Relaxed structures from a DFT study of interstitial H at the 1/2⟨110⟩ 60° dislocation in Cu (Fm-3m)

They can include metastable forms and reference structures, such as a clean host or a free molecule. Learned potentials proposed many of the starting structures, and made any amorphous part.

The defect in the dipole's cell (Cu630H), relaxed in PBEsol with the first 411 atoms held:
631
Lattice="38.3183 0 -0.6299 1.134 24.7042 0.6525 0 0 7.559" pbc="T T T"
Cu 37.302 9.267 -0.253
Cu 34.447 11.239 -0.177
Cu 16.905 5.121 -0.135
Cu 22.924 6.986 -0.073
Cu 27.272 6.958 -0.053
Cu 31.613 7.018 -0.056
Cu 18.603 7.118 -0.092
Cu 35.933 7.139 -0.117
Cu 33.022 9.123 -0.106
Cu 30.176 11.139 -0.064
Cu 36.321 1.027 0.007
Cu 33.232 2.956 -0.027
Cu 37.722 3.107 0.033
Cu 30.205 4.933 -0.049
Cu 34.618 5.036 -0.019
Cu 24.434 9.028 -0.037
Cu 28.729 9.04 -0.048
Cu 20.152 9.137 -0.045
Cu 1.882 7.311 0.271
Cu 36.044 23.65 0.636
Cu 2.519 1.179 0.718
Cu 0.779 5.183 0.729
Cu 37.773 19.651 0.664
Cu 39.147 21.733 0.676
Cu 3.948 3.23 0.837
Cu 36.519 17.538 0.844
Cu 7.054 1.239 0.867
Cu 38.01 13.446 0.908
Cu 11.574 1.232 0.953
Cu 8.514 3.272 1.002
Cu 5.376 5.264 1.049
Cu 36.582 11.314 0.997
Cu 35.155 15.408 1.004
Cu 13.071 3.241 1.051
Cu 19.151 5.034 1.129
Cu 14.624 5.216 1.125
Cu 9.965 5.306 1.124
Cu 38.073 7.225 1.056
Cu 35.164 9.186 1.094
Cu 33.741 13.292 1.095
Cu 34.068 0.947 1.237
Cu 31.001 2.902 1.207
Cu 28.002 4.907 1.194
Cu 32.408 4.977 1.225
Cu 20.756 7.04 1.176
Cu 25.098 6.959 1.198
Cu 29.444 6.98 1.209
Cu 33.777 7.071 1.185
Cu 16.478 7.215 1.163
Cu 8.213 7.37 1.197
Cu 12.332 7.409 1.169
Cu 26.582 9.021 1.222
Cu 22.288 9.067 1.22
Cu 30.876 9.075 1.191
Cu 18.027 9.23 1.212
Cu 13.807 9.441 1.219
Cu 9.595 9.493 1.25
Cu 32.311 11.181 1.15
Cu 35.471 3.026 1.258
Cu 36.843 5.107 1.274
Cu 5.38 9.435 1.33
Cu 19.519 11.247 1.256
Cu 6.79 11.538 1.327
Cu 15.279 11.455 1.26
Cu 11.032 11.574 1.276
Cu 16.753 13.47 1.3
Cu 8.23 13.638 1.325
Cu 12.496 13.624 1.302
Cu 9.696 15.72 1.333
Cu 13.987 15.659 1.337
Cu 6.839 17.767 1.347
Cu 3.883 19.775 1.335
Cu 2.234 23.81 1.326
Cu 4.005 7.338 1.35
Cu 2.533 11.462 1.442
Cu 3.964 13.57 1.393
Cu 1.111 15.571 1.445
Cu 5.401 15.675 1.358
Cu 2.503 17.683 1.365
Cu 11.186 17.778 1.36
Cu 8.288 19.837 1.367
Cu 12.703 19.811 1.406
Cu 5.296 21.849 1.355
Cu 9.753 21.882 1.421
Cu 6.732 23.905 1.412
Cu 1.119 9.351 1.524
Cu 14.21 21.822 1.469
Cu 11.227 23.913 1.505
Cu 0.26 1.11 1.93
Cu 35.528 19.575 1.856
Cu 36.899 21.653 1.904
Cu 38.3 23.733 1.927
Cu 1.669 3.186 1.986
Cu 38.663 17.619 2.031
Cu 4.785 1.219 2.052
Cu 9.318 1.248 2.18
Cu 13.827 1.177 2.232
Cu 6.231 3.251 2.2
Cu 3.078 5.236 2.17
Cu 38.716 11.397 2.162
Cu 37.29 15.494 2.156
Cu 34.39 17.446 2.242
Cu 15.343 3.156 2.32
Cu 10.794 3.279 2.294
Cu 37.302 9.267 2.267
Cu 34.447 11.239 2.343
Cu 35.876 13.363 2.262
Cu 16.905 5.121 2.384
Cu 7.662 5.286 2.365
Cu 12.299 5.29 2.387
Cu 22.924 6.986 2.447
Cu 18.603 7.118 2.427
Cu 35.933 7.139 2.403
Cu 14.389 7.326 2.424
Cu 10.282 7.41 2.438
Cu 33.022 9.123 2.414
Cu 36.321 1.027 2.526
Cu 33.232 2.956 2.492
Cu 30.205 4.933 2.47
Cu 34.618 5.036 2.501
Cu 27.272 6.958 2.466
Cu 31.613 7.018 2.463
Cu 6.117 7.343 2.503
Cu 24.434 9.028 2.483
Cu 28.729 9.04 2.472
Cu 20.152 9.137 2.475
Cu 15.915 9.339 2.473
Cu 7.49 9.461 2.54
Cu 11.7 9.499 2.49
Cu 30.176 11.139 2.456
Cu 17.398 11.351 2.517
Cu 13.156 11.537 2.525
Cu 37.722 3.107 2.552
Cu 4.665 11.505 2.634
Cu 8.911 11.566 2.556
Cu 6.098 13.609 2.611
Cu 10.362 13.648 2.569
Cu 14.627 13.561 2.56
Cu 7.548 15.706 2.6
Cu 11.843 15.705 2.593
Cu 4.669 17.732 2.61
Cu 13.359 17.744 2.632
Cu 9.011 17.784 2.611
Cu 1.675 19.72 2.579
Cu 6.086 19.815 2.609
Cu 10.493 19.836 2.647
Cu 3.066 21.799 2.589
Cu 7.524 21.876 2.647
Cu 4.482 23.87 2.623
Cu 3.256 9.406 2.669
Cu 1.828 13.517 2.715
Cu 3.254 15.63 2.651
Cu 11.98 21.866 2.709
Cu 8.982 23.918 2.724
Cu 1.882 7.311 2.79
Cu 13.468 23.881 2.791
Cu 2.519 1.179 3.238
Cu 0.779 5.183 3.249
Cu 37.773 19.651 3.183
Cu 39.147 21.733 3.195
Cu 36.044 23.65 3.156
Cu 7.054 1.239 3.387
Cu 3.948 3.23 3.357
Cu 38.01 13.446 3.427
Cu 36.519 17.538 3.364
Cu 11.574 1.232 3.472
Cu 8.514 3.272 3.521
Cu 36.582 11.314 3.517
Cu 35.155 15.408 3.524
Cu 13.071 3.241 3.571
Cu 19.151 5.034 3.649
Cu 14.624 5.216 3.644
Cu 5.376 5.264 3.569
Cu 9.965 5.306 3.644
Cu 38.073 7.225 3.576
Cu 35.164 9.186 3.614
Cu 33.741 13.292 3.615
Cu 31.001 2.902 3.727
Cu 28.002 4.907 3.713
Cu 32.408 4.977 3.744
Cu 20.756 7.04 3.696
Cu 25.098 6.959 3.718
Cu 29.444 6.98 3.729
Cu 33.777 7.071 3.705
Cu 16.478 7.215 3.683
Cu 8.213 7.37 3.717
Cu 12.332 7.409 3.689
Cu 26.582 9.021 3.741
Cu 22.288 9.067 3.739
Cu 30.876 9.075 3.711
Cu 18.027 9.23 3.732
Cu 13.807 9.441 3.739
Cu 32.311 11.181 3.669
Cu 34.068 0.947 3.757
Cu 35.471 3.026 3.777
Cu 36.843 5.107 3.793
Cu 5.38 9.435 3.849
Cu 9.595 9.493 3.769
Cu 19.519 11.247 3.776
Cu 6.79 11.538 3.847
Cu 15.279 11.455 3.779
Cu 11.032 11.574 3.796
Cu 16.753 13.47 3.819
Cu 8.23 13.638 3.844
Cu 12.496 13.624 3.822
Cu 2.234 23.81 3.846
Cu 4.005 7.338 3.87
Cu 3.964 13.57 3.913
Cu 5.401 15.675 3.878
Cu 9.696 15.72 3.853
Cu 13.987 15.659 3.857
Cu 2.503 17.683 3.885
Cu 6.839 17.767 3.866
Cu 11.186 17.778 3.88
Cu 3.883 19.775 3.854
Cu 8.288 19.837 3.887
Cu 12.703 19.811 3.925
Cu 5.296 21.849 3.875
Cu 9.753 21.882 3.941
Cu 6.732 23.905 3.932
Cu 1.119 9.351 4.043
Cu 2.533 11.462 3.961
Cu 1.111 15.571 3.965
Cu 14.21 21.822 3.989
Cu 11.227 23.913 4.024
Cu 0.26 1.11 4.449
Cu 35.528 19.575 4.376
Cu 36.899 21.653 4.424
Cu 38.3 23.733 4.447
Cu 1.669 3.186 4.505
Cu 38.663 17.619 4.55
Cu 4.785 1.219 4.571
Cu 9.318 1.248 4.7
Cu 6.231 3.251 4.719
Cu 3.078 5.236 4.69
Cu 38.716 11.397 4.681
Cu 37.29 15.494 4.676
Cu 13.827 1.177 4.751
Cu 15.343 3.156 4.84
Cu 10.794 3.279 4.814
Cu 37.302 9.267 4.786
Cu 35.876 13.363 4.781
Cu 34.39 17.446 4.762
Cu 16.905 5.121 4.904
Cu 7.662 5.286 4.885
Cu 12.299 5.29 4.907
Cu 18.603 7.118 4.947
Cu 35.933 7.139 4.922
Cu 14.389 7.326 4.943
Cu 33.022 9.123 4.934
Cu 34.447 11.239 4.862
Cu 36.321 1.027 5.046
Cu 33.232 2.956 5.012
Cu 30.205 4.933 4.99
Cu 34.618 5.036 5.02
Cu 22.924 6.986 4.966
Cu 27.272 6.958 4.986
Cu 31.613 7.018 4.983
Cu 6.117 7.343 5.022
Cu 10.282 7.41 4.958
Cu 24.434 9.028 5.003
Cu 28.729 9.04 4.992
Cu 20.152 9.137 4.994
Cu 15.915 9.339 4.992
Cu 11.7 9.499 5.01
Cu 30.176 11.139 4.975
Cu 17.398 11.351 5.037
Cu 13.156 11.537 5.045
Cu 37.722 3.107 5.072
Cu 7.49 9.461 5.06
Cu 8.911 11.566 5.076
Cu 6.098 13.609 5.131
Cu 10.362 13.648 5.089
Cu 14.627 13.561 5.08
Cu 7.548 15.706 5.12
Cu 11.843 15.705 5.113
Cu 4.669 17.732 5.129
Cu 9.011 17.784 5.13
Cu 1.675 19.72 5.099
Cu 6.086 19.815 5.129
Cu 3.066 21.799 5.109
Cu 4.482 23.87 5.142
Cu 3.256 9.406 5.188
Cu 4.665 11.505 5.153
Cu 1.828 13.517 5.234
Cu 3.254 15.63 5.17
Cu 13.359 17.744 5.151
Cu 10.493 19.836 5.167
Cu 7.524 21.876 5.167
Cu 11.98 21.866 5.229
Cu 8.982 23.918 5.244
Cu 1.882 7.311 5.31
Cu 13.468 23.881 5.311
Cu 37.773 19.651 5.703
Cu 39.147 21.733 5.715
Cu 36.044 23.65 5.675
Cu 2.519 1.179 5.758
Cu 0.779 5.183 5.768
Cu 7.054 1.239 5.907
Cu 3.948 3.23 5.877
Cu 38.01 13.446 5.947
Cu 36.519 17.538 5.883
Cu 11.574 1.232 5.992
Cu 8.514 3.272 6.041
Cu 36.582 11.314 6.036
Cu 35.155 15.408 6.043
Cu 13.071 3.241 6.09
Cu 5.376 5.264 6.088
Cu 38.073 7.225 6.096
Cu 35.164 9.186 6.133
Cu 33.741 13.292 6.134
Cu 31.001 2.902 6.247
Cu 28.002 4.907 6.233
Cu 19.151 5.034 6.168
Cu 14.624 5.216 6.164
Cu 9.965 5.306 6.164
Cu 20.756 7.04 6.215
Cu 25.098 6.959 6.237
Cu 29.444 6.98 6.249
Cu 33.777 7.071 6.224
Cu 16.478 7.215 6.202
Cu 8.213 7.37 6.236
Cu 12.332 7.409 6.209
Cu 30.876 9.075 6.231
Cu 32.311 11.181 6.189
Cu 34.068 0.947 6.277
Cu 35.471 3.026 6.297
Cu 32.408 4.977 6.264
Cu 36.843 5.107 6.313
Cu 26.582 9.021 6.261
Cu 22.288 9.067 6.259
Cu 18.027 9.23 6.251
Cu 13.807 9.441 6.258
Cu 9.595 9.493 6.289
Cu 19.519 11.247 6.296
Cu 15.279 11.455 6.299
Cu 11.032 11.574 6.316
Cu 16.753 13.47 6.339
Cu 12.496 13.624 6.342
Cu 4.005 7.338 6.389
Cu 5.38 9.435 6.369
Cu 6.79 11.538 6.367
Cu 3.964 13.57 6.433
Cu 8.23 13.638 6.364
Cu 5.401 15.675 6.397
Cu 9.696 15.72 6.373
Cu 13.987 15.659 6.377
Cu 2.503 17.683 6.404
Cu 6.839 17.767 6.386
Cu 11.186 17.778 6.4
Cu 3.883 19.775 6.374
Cu 8.288 19.837 6.406
Cu 12.703 19.811 6.445
Cu 5.296 21.849 6.395
Cu 2.234 23.81 6.365
Cu 2.533 11.462 6.481
Cu 1.111 15.571 6.484
Cu 14.21 21.822 6.509
Cu 9.753 21.882 6.461
Cu 6.732 23.905 6.452
Cu 11.227 23.913 6.544
Cu 1.119 9.351 6.563
Cu 35.528 19.575 6.895
Cu 36.899 21.653 6.944
Cu 0.26 1.11 6.969
Cu 1.669 3.186 7.025
Cu 38.3 23.733 6.966
Cu 4.785 1.219 7.091
Cu 38.663 17.619 7.07
Cu 9.318 1.248 7.22
Cu 6.231 3.251 7.239
Cu 3.078 5.236 7.209
Cu 38.716 11.397 7.201
Cu 37.29 15.494 7.196
Cu 13.827 1.177 7.271
Cu 10.794 3.279 7.334
Cu 35.876 13.363 7.301
Cu 34.39 17.446 7.281
Cu 15.343 3.156 7.359
Cu 7.662 5.286 7.405
Cu 12.299 5.29 7.426
Cu 6.117 7.343 7.542
Cu 14.389 7.326 7.463
Cu 10.282 7.41 7.478
Cu 15.915 9.339 7.512
Cu 11.7 9.499 7.53
Cu 7.49 9.461 7.58
Cu 17.398 11.351 7.556
Cu 13.156 11.537 7.565
Cu 8.911 11.566 7.595
Cu 10.362 13.648 7.61
Cu 14.627 13.561 7.599
Cu 7.548 15.706 7.64
Cu 11.843 15.705 7.633
Cu 4.669 17.732 7.649
Cu 1.675 19.72 7.619
Cu 6.086 19.815 7.648
Cu 3.066 21.799 7.628
Cu 3.256 9.406 7.708
Cu 4.665 11.505 7.673
Cu 6.098 13.609 7.651
Cu 3.254 15.63 7.69
Cu 13.359 17.744 7.671
Cu 9.011 17.784 7.651
Cu 10.493 19.836 7.686
Cu 7.524 21.876 7.688
Cu 11.98 21.866 7.75
Cu 4.482 23.87 7.662
Cu 1.828 13.517 7.754
Cu 8.982 23.918 7.763
Cu 13.468 23.881 7.83
Cu 18.337 0.995 -0.262
Cu 27.32 0.823 -0.156
Cu 22.831 0.853 -0.229
Cu 19.851 2.972 -0.184
Cu 31.82 0.884 -0.056
Cu 24.317 2.87 -0.146
Cu 28.772 2.869 -0.083
Cu 25.798 4.902 -0.086
Cu 21.376 4.966 -0.12
Cu 31.608 13.243 -0.092
Cu 25.913 11.088 -0.016
Cu 21.645 11.16 -0.004
Cu 23.115 13.185 0.03
Cu 27.362 13.178 -0.006
Cu 28.779 15.287 0.006
Cu 30.154 17.399 0.033
Cu 24.571 15.224 0.064
Cu 20.355 15.378 0.084
Cu 25.976 17.331 0.115
Cu 21.877 17.394 0.135
Cu 23.965 19.407 0.203
Cu 28.659 19.461 0.202
Cu 20.951 21.565 0.243
Cu 25.526 21.468 0.29
Cu 22.473 23.549 0.33
Cu 33.242 19.514 0.436
Cu 30.087 21.496 0.379
Cu 26.988 23.494 0.386
Cu 31.526 23.53 0.526
Cu 34.639 21.572 0.59
Cu 20.586 0.91 1.01
Cu 16.082 1.09 0.986
Cu 25.072 0.822 1.061
Cu 22.087 2.907 1.092
Cu 26.544 2.857 1.143
Cu 17.603 3.059 1.067
Cu 29.569 0.842 1.157
Cu 23.59 4.922 1.155
Cu 28.045 11.107 1.226
Cu 29.482 13.209 1.219
Cu 30.892 15.31 1.21
Cu 32.267 17.402 1.166
Cu 23.778 11.104 1.253
Cu 25.241 13.157 1.277
Cu 20.992 13.262 1.296
Cu 26.675 15.249 1.301
Cu 22.46 15.276 1.336
Cu 18.244 15.486 1.345
Cu 23.927 17.302 1.391
Cu 28.053 17.377 1.351
Cu 19.791 17.501 1.394
Cu 15.524 17.683 1.383
Cu 26.366 19.426 1.442
Cu 21.669 19.506 1.437
Cu 17.141 19.687 1.431
Cu 30.942 19.481 1.532
Cu 23.218 21.489 1.522
Cu 18.692 21.662 1.492
Cu 15.711 23.816 1.55
Cu 27.799 21.47 1.566
Cu 24.724 23.501 1.609
Cu 20.215 23.633 1.574
Cu 29.252 23.504 1.707
Cu 32.365 21.517 1.75
Cu 33.787 23.576 1.852
Cu 22.831 0.849 2.289
Cu 18.337 0.994 2.257
Cu 19.852 2.971 2.336
Cu 27.318 0.822 2.364
Cu 24.316 2.869 2.373
Cu 28.772 2.868 2.437
Cu 25.798 4.902 2.433
Cu 21.376 4.967 2.399
Cu 31.608 13.243 2.428
Cu 33.019 15.344 2.382
Cu 31.819 0.883 2.463
Cu 25.913 11.088 2.504
Cu 21.645 11.16 2.516
Cu 23.116 13.186 2.55
Cu 27.362 13.178 2.514
Cu 28.779 15.285 2.526
Cu 18.872 13.364 2.559
Cu 24.571 15.226 2.584
Cu 20.353 15.376 2.603
Cu 16.122 15.583 2.603
Cu 25.979 17.328 2.634
Cu 30.155 17.398 2.552
Cu 21.87 17.39 2.654
Cu 17.672 17.601 2.651
Cu 24.021 19.435 2.694
Cu 28.663 19.457 2.719
Cu 19.392 19.598 2.695
Cu 14.916 19.76 2.681
Cu 16.446 21.752 2.744
Cu 25.509 21.452 2.785
Cu 20.949 21.568 2.762
Cu 22.467 23.554 2.849
Cu 17.961 23.728 2.822
Cu 30.082 21.494 2.898
Cu 26.985 23.491 2.908
Cu 33.241 19.514 2.956
Cu 31.524 23.529 3.045
Cu 34.64 21.572 3.109
Cu 20.587 0.909 3.532
Cu 16.083 1.09 3.506
Cu 25.072 0.825 3.58
Cu 22.087 2.908 3.609
Cu 17.604 3.059 3.587
Cu 29.57 0.842 3.677
Cu 26.544 2.857 3.662
Cu 23.59 4.922 3.674
Cu 28.044 11.107 3.746
Cu 29.482 13.209 3.74
Cu 30.892 15.31 3.73
Cu 32.267 17.402 3.685
Cu 23.778 11.104 3.773
Cu 25.241 13.158 3.796
Cu 20.991 13.263 3.816
Cu 26.675 15.249 3.821
Cu 22.461 15.277 3.856
Cu 18.244 15.487 3.865
Cu 23.926 17.308 3.904
Cu 28.054 17.377 3.87
Cu 19.791 17.502 3.916
Cu 15.524 17.683 3.903
Cu 26.37 19.428 3.944
Cu 17.141 19.687 3.949
Cu 21.676 19.507 3.954
Cu 23.222 21.491 4.022
Cu 18.692 21.662 4.013
Cu 30.943 19.481 4.053
Cu 27.805 21.471 4.085
Cu 24.724 23.504 4.128
Cu 20.214 23.633 4.095
Cu 15.711 23.816 4.069
Cu 29.255 23.506 4.227
Cu 32.367 21.518 4.269
Cu 33.788 23.577 4.371
Cu 22.83 0.855 4.809
Cu 18.337 0.994 4.777
Cu 27.32 0.825 4.883
Cu 24.317 2.871 4.892
Cu 19.851 2.972 4.856
Cu 21.376 4.966 4.918
Cu 31.608 13.243 4.948
Cu 33.019 15.344 4.901
Cu 31.821 0.884 4.982
Cu 28.772 2.869 4.956
Cu 25.798 4.903 4.953
Cu 25.913 11.089 5.024
Cu 21.645 11.16 5.035
Cu 27.362 13.177 5.034
Cu 28.779 15.286 5.046
Cu 23.116 13.186 5.069
Cu 18.873 13.365 5.079
Cu 24.571 15.226 5.102
Cu 20.355 15.378 5.123
Cu 16.121 15.583 5.122
Cu 30.154 17.399 5.073
Cu 25.977 17.333 5.153
Cu 21.875 17.394 5.173
Cu 17.671 17.601 5.171
Cu 23.987 19.414 5.189
Cu 28.663 19.461 5.238
Cu 19.384 19.598 5.213
Cu 14.916 19.76 5.2
Cu 25.54 21.475 5.276
Cu 20.953 21.565 5.279
Cu 16.445 21.752 5.263
Cu 17.961 23.728 5.342
Cu 30.091 21.497 5.417
Cu 26.991 23.498 5.428
Cu 22.474 23.551 5.368
Cu 33.242 19.515 5.476
Cu 34.64 21.572 5.629
Cu 31.528 23.531 5.564
Cu 16.082 1.09 6.025
Cu 25.075 0.829 6.099
Cu 20.587 0.909 6.051
Cu 22.087 2.908 6.13
Cu 17.603 3.059 6.106
Cu 29.573 0.845 6.197
Cu 26.545 2.859 6.182
Cu 23.59 4.922 6.194
Cu 32.267 17.403 6.205
Cu 23.778 11.104 6.292
Cu 28.044 11.107 6.265
Cu 25.241 13.158 6.316
Cu 29.482 13.209 6.259
Cu 20.991 13.261 6.336
Cu 26.674 15.25 6.34
Cu 30.892 15.31 6.25
Cu 22.459 15.273 6.376
Cu 18.243 15.486 6.384
Cu 23.926 17.295 6.425
Cu 28.053 17.378 6.39
Cu 19.791 17.501 6.435
Cu 15.523 17.683 6.422
Cu 26.401 19.425 6.471
Cu 21.648 19.501 6.474
Cu 17.139 19.687 6.47
H 24.765 20.417 6.518
Cu 18.692 21.662 6.532
Cu 30.941 19.482 6.572
Cu 23.201 21.494 6.552
Cu 27.821 21.482 6.606
Cu 24.728 23.514 6.649
Cu 20.215 23.633 6.615
Cu 15.712 23.816 6.589
Cu 29.262 23.512 6.746
Cu 32.367 21.518 6.789
Cu 33.788 23.577 6.891
Cu 33.019 15.344 7.421
Cu 18.873 13.365 7.598
Cu 16.121 15.583 7.642
Cu 17.671 17.601 7.69
Cu 19.382 19.598 7.735
Cu 14.916 19.76 7.72
Cu 16.445 21.752 7.783
Cu 17.961 23.728 7.862
